Relaxed structures from a DFT study of interstitial O in ZrO2 (P21/c)

They can include metastable forms, forms that only their symmetry keeps from distorting, and reference structures, such as a clean host or a free molecule. Many lattices were held, and may come from another functional. Learned potentials proposed many of the starting structures, and made any amorphous part.

A supercell with the defect (49 O and 24 Zr atoms, charge +2), relaxed in r2SCAN:
73
Lattice="-6.0151 5.2249 5.2704 -6.0151 -5.2249 5.2704 3.43 0 10.5114" pbc="T T T"
O -3.489 0.863 3.455
Zr -1.779 -0.222 3.742
Zr -4.703 -2.825 4.18
Zr -4.674 2.373 4.173
O -2.965 -1.763 4.464
O -1.105 1.259 5.149
O -5.776 -1.279 5.401
O -0.66 -1.302 5.374
O -5.755 3.945 5.371
O -3.94 1.752 6.092
O -3.965 -3.494 6.194
Zr -2.24 -2.37 6.384
Zr -2.206 2.808 6.374
Zr -5.13 0.228 6.797
Zr 0.047 0.201 6.775
O -3.398 -0.838 7.084
O -6.583 -3.881 7.811
O -6.742 1.328 7.792
O -1.529 1.337 7.781
O -6.231 -1.314 8.022
O -1.071 -1.331 8.003
O -6.208 3.866 8.006
O 0.806 0.843 8.685
O -9.557 0.858 8.738
O -4.357 0.963 8.707
O -4.362 -4.53 8.887
Zr -7.845 -0.232 8.998
Zr -2.639 -0.195 8.991
Zr 2.547 -0.22 8.966
Zr -5.714 2.327 9.403
Zr -5.619 -2.715 9.482
O -3.968 3.673 9.643
O -8.96 -1.766 9.733
O -3.808 -1.786 9.652
O -4.297 5.025 10.077
O -7.161 1.24 10.426
O -1.986 1.301 10.405
O -6.635 -1.268 10.635
O -1.489 -1.245 10.624
O 0.374 1.718 11.329
O -4.763 1.762 11.265
O -4.828 -3.412 11.377
Zr -3.046 -2.401 11.617
Zr -3.01 2.78 11.691
Zr -11.15 0.139 12.013
Zr -5.893 0.238 12.021
Zr -0.81 0.199 12.049
O 0.92 -0.87 12.338
O -4.188 -0.834 12.302
O -9.343 -0.852 12.392
O -4.26 4.273 12.362
O -2.411 -3.895 13.01
O -7.508 1.349 13.034
O -2.388 1.335 13.049
O -6.967 -1.365 13.252
O -1.909 -1.36 13.277
O -1.9 3.863 13.256
O -5.215 0.879 13.954
Zr -8.348 -0.165 14.189
Zr -3.487 -0.231 14.269
Zr -6.36 -2.878 14.687
Zr -6.366 2.449 14.685
O -4.66 -1.753 14.972
O -4.651 3.496 14.986
O -7.924 1.299 15.649
O -2.828 -3.978 15.666
O -2.827 1.259 15.673
O -7.549 -1.274 15.868
O -5.648 1.748 16.61
Zr -3.907 -2.406 16.898
Zr -3.934 2.823 16.882
Zr -6.835 0.224 17.31
O -5.132 -0.896 17.597

A supercell with the defect (49 O and 24 Zr atoms, charge +2), relaxed in HSE06:
73
Lattice="-6.0151 5.2249 5.2704 -6.0151 -5.2249 5.2704 3.43 0 10.5114" pbc="T T T"
O -3.473 0.885 3.433
Zr -1.78 -0.224 3.739
Zr -4.698 -2.828 4.183
Zr -4.665 2.372 4.176
O -2.976 -1.743 4.484
O -1.096 1.261 5.143
O -5.787 -1.282 5.409
O -0.666 -1.303 5.375
O -5.764 3.945 5.379
O -3.926 1.734 6.075
O -3.951 -3.512 6.173
Zr -2.24 -2.368 6.378
Zr -2.207 2.81 6.374
Zr -5.121 0.227 6.8
Zr 0.055 0.205 6.775
O -3.406 -0.859 7.104
O -6.561 -3.879 7.803
O -6.726 1.327 7.786
O -1.517 1.335 7.776
O -6.243 -1.314 8.031
O -1.078 -1.332 8.007
O -6.221 3.865 8.007
O -9.542 0.879 8.716
O 0.818 0.857 8.666
O -4.348 0.97 8.69
O -4.364 -4.558 8.909
Zr -7.847 -0.233 8.994
Zr -2.638 -0.198 8.989
Zr 2.543 -0.224 8.961
Zr -5.707 2.324 9.398
Zr -5.62 -2.709 9.496
O -3.982 3.706 9.645
O -3.816 -1.772 9.673
O -8.97 -1.745 9.754
O -4.309 5.028 10.059
O -7.144 1.242 10.416
O -1.97 1.301 10.401
O -6.642 -1.27 10.64
O -1.498 -1.247 10.632
O -4.75 1.751 11.244
O 0.391 1.697 11.308
O -4.828 -3.41 11.372
Zr -3.052 -2.397 11.618
Zr -3.01 2.781 11.694
Zr -11.145 0.138 12.01
Zr -5.883 0.245 12.022
Zr -0.805 0.2 12.05
O -4.196 -0.843 12.322
O -9.345 -0.861 12.403
O 0.906 -0.891 12.36
O -4.266 4.256 12.378
O -2.398 -3.896 13.003
O -7.501 1.343 13.029
O -2.374 1.337 13.042
O -6.972 -1.362 13.259
O -1.921 -1.358 13.287
O -1.909 3.864 13.263
O -5.2 0.903 13.931
Zr -8.342 -0.167 14.186
Zr -3.489 -0.23 14.27
Zr -6.351 -2.883 14.688
Zr -6.361 2.449 14.687
O -4.67 -1.734 14.992
O -4.663 3.516 15.008
O -7.912 1.297 15.642
O -2.813 -3.979 15.658
O -2.811 1.26 15.667
O -7.562 -1.275 15.872
O -5.633 1.727 16.588
Zr -3.909 -2.404 16.898
Zr -3.937 2.824 16.88
Zr -6.83 0.227 17.312
O -5.143 -0.915 17.618

A supercell with the defect (49 O and 24 Zr atoms, charge +2), relaxed in PBEsol:
73
Lattice="-6.0151 5.2249 5.2704 -6.0151 -5.2249 5.2704 3.43 0 10.5114" pbc="T T T"
O -3.481 0.872 3.447
Zr -1.778 -0.229 3.742
Zr -4.705 -2.834 4.18
Zr -4.676 2.367 4.175
O -2.972 -1.755 4.472
O -1.105 1.258 5.149
O -5.78 -1.279 5.402
O -0.66 -1.301 5.372
O -5.76 3.945 5.373
O -3.935 1.745 6.086
O -3.958 -3.503 6.18
Zr -2.242 -2.363 6.383
Zr -2.205 2.817 6.376
Zr -5.134 0.235 6.798
Zr 0.044 0.208 6.773
O -3.408 -0.848 7.094
O -6.582 -3.879 7.809
O -6.742 1.327 7.788
O -1.526 1.337 7.779
O -6.236 -1.314 8.023
O -1.075 -1.332 8.002
O -6.214 3.864 8.005
O -9.547 0.868 8.727
O 0.814 0.851 8.674
O -4.354 0.968 8.699
O -4.361 -4.52 8.878
Zr -7.844 -0.24 9
Zr -2.638 -0.201 8.989
Zr 2.549 -0.226 8.964
Zr -5.717 2.32 9.401
Zr -5.623 -2.721 9.485
O -3.976 3.673 9.649
O -8.97 -1.758 9.744
O -3.816 -1.775 9.665
O -4.281 5.017 10.084
O -7.158 1.237 10.427
O -1.982 1.301 10.405
O -6.639 -1.27 10.638
O -1.492 -1.243 10.624
O 0.382 1.711 11.32
O -4.755 1.756 11.257
O -4.819 -3.421 11.366
Zr -3.043 -2.392 11.617
Zr -3.004 2.784 11.691
Zr -11.155 0.145 12.017
Zr -5.894 0.246 12.024
Zr -0.81 0.207 12.049
O 0.911 -0.879 12.346
O -4.197 -0.843 12.314
O -9.352 -0.857 12.403
O -4.262 4.271 12.359
O -2.407 -3.894 13.01
O -2.384 1.335 13.048
O -7.506 1.351 13.035
O -6.971 -1.365 13.254
O -1.912 -1.36 13.278
O -1.903 3.862 13.26
O -5.206 0.888 13.945
Zr -8.353 -0.163 14.191
Zr -3.485 -0.239 14.269
Zr -6.363 -2.884 14.686
Zr -6.368 2.442 14.684
O -4.668 -1.746 14.981
O -4.658 3.504 14.99
O -2.826 -3.979 15.664
O -7.919 1.302 15.651
O -2.824 1.258 15.671
O -7.554 -1.272 15.872
O -5.64 1.74 16.599
Zr -3.906 -2.398 16.897
Zr -3.933 2.83 16.88
Zr -6.836 0.231 17.31
O -5.14 -0.905 17.607

A supercell with the defect (49 O and 24 Zr atoms, charge +2), relaxed in RPBE:
73
Lattice="-6.0151 5.2249 5.2704 -6.0151 -5.2249 5.2704 3.43 0 10.5114" pbc="T T T"
O -3.516 0.828 3.488
Zr -1.78 -0.223 3.741
Zr -4.708 -2.827 4.177
Zr -4.68 2.371 4.174
O -2.949 -1.794 4.432
O -1.117 1.254 5.156
O -5.765 -1.276 5.395
O -0.658 -1.298 5.374
O -5.743 3.95 5.362
O -3.962 1.783 6.119
O -3.982 -3.469 6.211
Zr -2.244 -2.367 6.382
Zr -2.205 2.811 6.372
Zr -5.135 0.233 6.798
Zr 0.034 0.203 6.783
O -3.385 -0.813 7.058
O -6.6 -3.88 7.819
O -6.759 1.33 7.797
O -1.544 1.342 7.788
O -6.219 -1.317 8.017
O -1.066 -1.332 8.002
O -6.198 3.863 8.002
O 0.786 0.817 8.718
O -4.371 0.947 8.732
O -9.579 0.825 8.767
O -4.345 -4.509 8.864
Zr -7.846 -0.236 8.998
Zr -2.642 -0.197 8.994
Zr 2.55 -0.222 8.968
Zr -5.725 2.324 9.405
Zr -5.621 -2.72 9.481
O -3.798 -1.806 9.631
O -3.951 3.65 9.615
O -8.939 -1.804 9.698
O -4.284 5.009 10.068
O -7.176 1.236 10.432
O -2.002 1.3 10.41
O -6.625 -1.263 10.632
O -1.481 -1.24 10.619
O -4.777 1.782 11.289
O -4.836 -3.407 11.396
O 0.35 1.753 11.364
Zr -3.044 -2.401 11.616
Zr -3.006 2.786 11.692
Zr -11.151 0.146 12.011
Zr -5.893 0.241 12.021
Zr -0.818 0.203 12.05
O -4.176 -0.816 12.28
O 0.938 -0.833 12.307
O -9.329 -0.829 12.361
O -4.259 4.285 12.353
O -2.426 -3.893 13.015
O -7.512 1.361 13.033
O -2.405 1.339 13.057
O -6.957 -1.372 13.246
O -1.9 -1.364 13.269
O -1.888 3.861 13.25
O -5.237 0.847 13.987
Zr -8.34 -0.161 14.184
Zr -3.488 -0.236 14.272
Zr -6.365 -2.878 14.691
Zr -6.367 2.45 14.686
O -4.642 -1.783 14.948
O -4.631 3.466 14.961
O -2.844 -3.979 15.674
O -7.929 1.299 15.655
O -2.843 1.255 15.68
O -7.534 -1.272 15.866
O -5.669 1.784 16.645
Zr -3.905 -2.405 16.9
Zr -3.931 2.829 16.884
Zr -6.835 0.227 17.308
O -5.112 -0.865 17.568
